Relaxed structures from a DFT study of atomic Cl adsorbed on fluorinated wurtzite ZnO(10-10), with 11.9 F per nm²

They can include metastable forms and reference structures, such as a clean host or a free molecule. Learned potentials proposed many of the starting structures, and made any amorphous part.

A slab (F32O48Zn64), relaxed in r2SCAN+rVV10 with the first 72 atoms held:
144
Lattice="12.9027 0 0 0 10.3924 0 0 0 30" pbc="T T F"
F 0.228 5.084 5
F 6.679 5.086 5.002
F 0.231 10.291 5
F 6.679 10.28 5.001
F 3.348 4.795 5.56
F 9.8 4.792 5.567
F 3.35 9.99 5.565
F 9.803 9.985 5.575
Zn 5.143 0.086 6.165
Zn 11.598 0.092 6.163
Zn 5.142 5.278 6.165
Zn 11.596 5.282 6.166
Zn 1.609 5.006 6.352
Zn 8.059 5.004 6.354
Zn 1.609 10.204 6.354
Zn 8.057 10.197 6.355
O 4.894 1.881 6.752
O 11.345 1.885 6.753
O 4.891 7.072 6.755
O 11.343 7.074 6.755
F 1.657 1.815 6.924
F 8.106 1.809 6.923
F 1.655 7.01 6.924
F 8.105 7.008 6.924
Zn 6.365 2.623 7.646
Zn 12.816 2.628 7.646
O 0.067 4.546 7.565
O 6.515 4.541 7.564
Zn 6.362 7.818 7.645
Zn 12.815 7.821 7.645
O 0.065 9.74 7.562
O 6.511 9.736 7.564
Zn 3.394 2.386 7.68
Zn 9.843 2.387 7.68
Zn 3.392 7.582 7.68
Zn 9.842 7.583 7.68
F 2.96 4.326 7.984
F 9.396 4.321 7.989
F 2.952 9.521 7.987
F 9.393 9.515 7.994
Zn 0.012 5.168 9.414
Zn 6.463 5.165 9.413
Zn 0.011 10.362 9.412
Zn 6.462 10.361 9.413
O 0.015 1.943 9.505
O 6.466 1.941 9.506
O 0.015 7.141 9.506
O 6.466 7.138 9.506
O 3.229 1.921 9.574
O 9.68 1.92 9.573
O 3.228 7.118 9.574
O 9.68 7.115 9.574
Zn 3.212 5.186 9.766
Zn 9.664 5.185 9.766
Zn 3.213 10.382 9.767
Zn 9.664 10.382 9.767
Zn 1.595 2.583 10.441
Zn 4.875 2.57 10.447
Zn 8.046 2.583 10.441
Zn 11.327 2.569 10.447
Zn 1.595 7.781 10.441
Zn 4.876 7.765 10.447
Zn 8.047 7.78 10.441
Zn 11.326 7.766 10.447
O 1.552 4.545 10.519
O 4.884 4.542 10.481
O 8.002 4.544 10.52
O 11.336 4.541 10.481
O 1.551 9.742 10.519
O 4.884 9.737 10.481
O 8.002 9.741 10.52
O 11.336 9.738 10.481
O 4.84 1.912 12.291
O 8.02 1.944 12.338
O 1.57 1.952 12.3
O 11.344 1.965 12.346
Zn 4.878 5.207 12.335
Zn 11.308 5.216 12.346
O 1.57 7.14 12.304
O 4.917 7.167 12.344
O 11.32 7.182 12.313
Zn 11.373 10.377 12.338
Zn 1.539 5.183 12.374
Zn 8.025 5.217 12.376
O 8.053 7.18 12.364
Zn 4.89 10.331 12.356
Zn 1.571 10.379 12.377
Zn 8.012 10.354 12.383
Zn 3.219 2.606 13.057
Zn 9.675 2.552 13.104
Zn 3.229 7.769 13.065
O 3.215 4.542 13.214
O 9.668 4.499 13.209
Zn 9.677 7.871 13.204
O 3.218 9.713 13.22
O 9.716 9.863 13.225
Zn 6.404 2.571 13.292
O 6.441 4.535 13.288
O 12.869 4.553 13.346
O 0.014 9.72 13.319
Zn 0.032 2.584 13.358
Zn 0.004 7.75 13.373
O 6.446 9.737 13.35
Zn 6.497 7.759 13.502
F 3.043 1.735 14.85
F 10.28 6.794 14.792
F 3.077 6.965 14.874
F 8.37 8.55 15.023
O 6.242 1.973 15.118
Zn 9.863 4.867 15.102
Zn 3.307 4.999 15.114
Zn 3.375 10.131 15.11
Zn 6.333 0.013 15.206
O 0.176 1.842 15.165
F 9.645 2.142 15.161
Zn 6.218 5.077 15.156
Zn 12.789 5.275 15.186
O 0.138 7.157 15.224
Zn 9.658 10.111 15.19
Zn 12.724 10.322 15.178
O 6.308 6.981 15.298
F 8.083 4.41 15.843
F 1.598 4.3 15.87
F 1.627 9.666 15.943
O 11.228 9.628 16.049
O 4.743 4.459 16.131
O 4.862 9.616 16.055
Zn 7.86 2.366 16.173
O 11.347 4.471 16.153
F 8.104 0.352 16.256
Zn 1.713 2.264 16.42
Zn 11.91 2.753 16.423
Zn 7.828 7.403 16.541
Zn 11.368 7.761 16.487
Zn 5.042 2.651 16.63
Zn 1.46 7.675 16.566
Zn 4.954 7.792 16.612
F 9.587 7.176 17.205
F 3.36 2.026 17.344
F 3.17 7.444 17.346
F 6.711 2.603 17.682
F 0.281 2.282 17.761
F 12.845 7.632 17.769
F 6.478 7.7 17.849
